Relaxed crystal structures

CaGeO3 (P-1), relaxed in HSE06:
{"group": "P-1", "cell": {"a": 6.903, "b": 6.857, "c": 9.425, "alpha": 70.51, "beta": 85.36, "gamma": 77.44}, "sites": [["Ca", "2i", 0.0686, 0.4339, 0.3322], ["Ca", "2i", 0.2209, 0.2582, 1.0098], ["Ca", "2i", 0.3856, 0.7807, 0.3694], ["Ge", "2i", 0.0582, 0.0207, 0.6911], ["Ge", "2i", 0.2751, 0.7787, 0.9974], ["Ge", "2i", 0.4064, 0.6507, 0.7193], ["O", "2i", 0.043, 0.7247, 0.4163], ["O", "2i", 0.1273, 0.595, 0.0662], ["O", "2i", 0.1264, 0.125, 0.2733], ["O", "2i", 0.1413, 1.0173, 0.8664], ["O", "2i", 0.2758, 0.908, 0.6064], ["O", "2i", 0.251, 0.475, 0.7635], ["O", "2i", 0.3784, 0.864, 0.1183], ["O", "2i", 0.4038, 0.4099, 0.3992], ["O", "2i", 0.4763, 0.6999, 0.8796]]}

CaSiO3 (Imma), relaxed in HSE06:
{"group": "Imma", "cell": {"a": 5.045, "b": 7.116, "c": 5.057}, "sites": [["Ca", "4e", 0, 0.25, 0.5004], ["Si", "4a", 0, 0, 0], ["O", "4e", 0, 0.25, 0.0294], ["O", "8g", 0.25, 0.515, 0.25]]}

SrGeO3 (P-1), relaxed in HSE06:
{"group": "P-1", "cell": {"a": 7.112, "b": 7.154, "c": 9.916, "alpha": 69.84, "beta": 83.3, "gamma": 75.47}, "sites": [["Sr", "2i", 0.0748, 0.4186, 0.3359], ["Sr", "2i", 0.2397, 0.2513, 1], ["Sr", "2i", 0.4095, 0.772, 0.3543], ["Ge", "2i", 0.0466, 0.0217, 0.7], ["Ge", "2i", 0.2702, 0.7697, 0.9868], ["Ge", "2i", 0.3946, 0.6577, 0.7093], ["O", "2i", 0.044, 0.7297, 0.4035], ["O", "2i", 0.1259, 0.5974, 0.0592], ["O", "2i", 0.1374, 0.1101, 0.2622], ["O", "2i", 0.1403, 1.0075, 0.8641], ["O", "2i", 0.2511, 0.9028, 0.6114], ["O", "2i", 0.2668, 0.4697, 0.7443], ["O", "2i", 0.3875, 0.8418, 0.0957], ["O", "2i", 0.4113, 0.3907, 0.4049], ["O", "2i", 0.46, 0.6884, 0.8667]]}

CaSiO3 (P-1), relaxed in HSE06:
{"group": "P-1", "cell": {"a": 6.682, "b": 6.73, "c": 9.344, "alpha": 69.18, "beta": 83.69, "gamma": 75.72}, "sites": [["Ca", "2i", 0.0788, 0.415, 0.3376], ["Ca", "2i", 0.237, 0.2567, 0.9995], ["Ca", "2i", 0.4138, 0.7609, 0.3483], ["Si", "2i", 0.0364, 0.0244, 0.7008], ["Si", "2i", 0.2694, 0.7716, 0.9836], ["Si", "2i", 0.3854, 0.6657, 0.7051], ["O", "2i", 0.0484, 0.7267, 0.401], ["O", "2i", 0.1293, 0.5981, 0.0612], ["O", "2i", 0.1461, 0.1061, 0.2625], ["O", "2i", 0.1325, 1.0028, 0.8635], ["O", "2i", 0.2344, 0.9049, 0.6149], ["O", "2i", 0.2642, 0.4741, 0.7418], ["O", "2i", 0.3877, 0.8397, 0.0916], ["O", "2i", 0.4209, 0.3761, 0.4063], ["O", "2i", 0.4477, 0.6896, 0.8633]]}
